Relaxed structures from a DFT study of these cases:
- solid Mo(C5Me5)(CH2SiMe3)O2 (CH2SiMe3 has SMILES C[Si](C)(C)[CH2-]); molecular crystal, 4 formula units per primitive cell, hypothetical packing copied from the W analogue
- gaseous Mo(C5Me5)(CH2SiMe3)O2 (CH2SiMe3 has SMILES C[Si](C)(C)[CH2-]); 4 formula units per primitive cell, hypothetical packing copied from the W analogue

They can include metastable forms, forms that only their symmetry keeps from distorting, and reference structures, such as a clean host or a free molecule. Many lattices were held, and may come from another functional.

The crystal (MoSiC14H26O2), relaxed in rev-vdW-DF2 with the lattice free:
{"group": "Pnma", "cell": {"a": 9.294, "b": 11.935, "c": 14.378}, "sites": [["C", "4c", 0.0148, 0.75, 0.2192], ["C", "4c", 0.0501, 0.25, 0.6853], ["C", "4c", 0.1395, 0.25, 0.0551], ["C", "4c", 0.2089, 0.75, 0.7444], ["C", "8d", 0.0408, 0.5346, 0.2007], ["C", "8d", 0.0563, 0.6522, 0.1669], ["C", "8d", 0.074, 0.6201, 0.5839], ["C", "8d", 0.1123, 0.6893, 0.0805], ["C", "8d", 0.1743, 0.6178, 0.0051], ["H", "4c", 0.1041, 0.75, 0.7808], ["H", "4c", 0.1687, 0.25, 0.6868], ["H", "8d", 0.0146, 0.1754, 0.6466], ["H", "8d", 0.0343, 0.1231, 0.3849], ["H", "8d", 0.0628, 0.6094, 0.5081], ["H", "8d", 0.0731, 0.0123, 0.7876], ["H", "8d", 0.0781, 0.1759, 0.0784], ["H", "8d", 0.0857, 0.0252, 0.1504], ["H", "8d", 0.0991, 0.5247, 0.2671], ["H", "8d", 0.1282, 0.5447, 0.6112], ["H", "8d", 0.13, 0.5323, 0.0048], ["H", "8d", 0.1568, 0.6542, 0.9357], ["H", "8d", 0.2081, 0.1099, 0.514], ["H", "8d", 0.231, 0.1751, 0.267], ["Mo", "4c", 0.1445, 0.25, 0.9059], ["O", "8d", 0.2447, 0.1307, 0.8833], ["Si", "4c", 0.1784, 0.75, 0.6142]]}

A free molecule (14 C, 26 H, 1 Mo, 2 O and 1 Si atoms), relaxed in rev-vdW-DF2:
44
pbc="F F F"
H 2.124 -3.361 -1.124
H 2.624 -2.887 -2.763
H 3.368 -2.109 -1.346
H -0.468 -3.691 -2.425
H -1.792 -2.956 -1.492
H -0.34 -3.533 -0.652
H 3.397 0.238 -3.126
H 2.829 1.685 -2.265
H 3.573 0.356 -1.355
H -2.444 0.8 -1.522
H -2.589 -0.303 -2.899
H -2.725 -0.933 -1.242
H -0.81 2.39 -1.65
H -0.281 2.187 -3.331
H 0.893 2.652 -2.08
H -1.781 2.723 4.38
H -2.375 3.057 2.735
H -0.714 3.508 3.191
H -3.155 0.062 2.457
H -1.922 -1.217 2.646
H -2.505 -0.316 4.069
H 1.485 1.264 3.55
H 0.976 -0.437 3.553
H 0.418 0.66 4.845
H -1.445 1.241 0.363
H 0.091 2.083 0.698
O 0.116 -1.799 1.137
O 2.272 0.001 0.806
C 2.424 -2.506 -1.745
C -0.699 -3.037 -1.568
C 2.91 0.592 -2.202
C -2.189 -0.21 -1.874
C 0.015 2.023 -2.28
C -1.494 2.739 3.316
C -2.241 -0.226 3.003
C 0.642 0.589 3.768
C 1.359 -1.454 -1.786
C -0.064 -1.696 -1.743
C 1.57 -0.05 -2.032
C -0.712 -0.446 -1.861
C 0.299 0.576 -2.036
C -0.488 1.164 0.906
Si -0.876 1.043 2.757
Mo 0.721 -0.466 0.22

A free molecule (14 C, 26 H, 1 Mo, 2 O and 1 Si atoms), relaxed in rev-vdW-DF2:
44
pbc="F F F"
H -0.301 -3.625 1.425
H 1.107 -3.812 2.5
H -0.306 -2.875 3.033
H 2.064 -3.592 -0.68
H 1.454 -2.377 -1.823
H 0.317 -3.273 -0.795
H 1.895 -0.451 4.324
H 0.582 0.662 3.859
H 0.23 -1.051 4.146
H 2.52 1.179 -1.223
H 3.775 -0.055 -0.992
H 2.372 -0.402 -2.022
H 2.315 2.262 0.772
H 3.377 1.626 2.043
H 1.709 2.098 2.435
H -2.882 3.113 -3.436
H -1.175 2.699 -3.725
H -1.614 3.78 -2.38
H -1.942 -0.307 -3.62
H -2.697 -1.001 -2.16
H -3.64 0.061 -3.238
H -3.022 2.594 0.197
H -3.595 0.915 0.156
H -4.315 2.126 -0.94
H 0.221 0.577 -1.872
H 0.113 1.976 -0.772
O -1.598 -1.423 0.153
O -1.191 0.829 1.814
C 0.326 -3.108 2.165
C 1.31 -2.798 -0.818
C 0.972 -0.358 3.727
C 2.687 0.099 -1.096
C 2.339 1.624 1.668
C -1.925 2.883 -2.94
C -2.644 -0.104 -2.795
C -3.374 1.792 -0.471
C 0.948 -1.879 1.582
C 1.43 -1.75 0.244
C 1.248 -0.649 2.286
C 1.979 -0.44 0.103
C 1.879 0.232 1.37
C -0.384 1.034 -1.07
Si -2.101 1.391 -1.793
Mo -0.463 -0.223 0.658
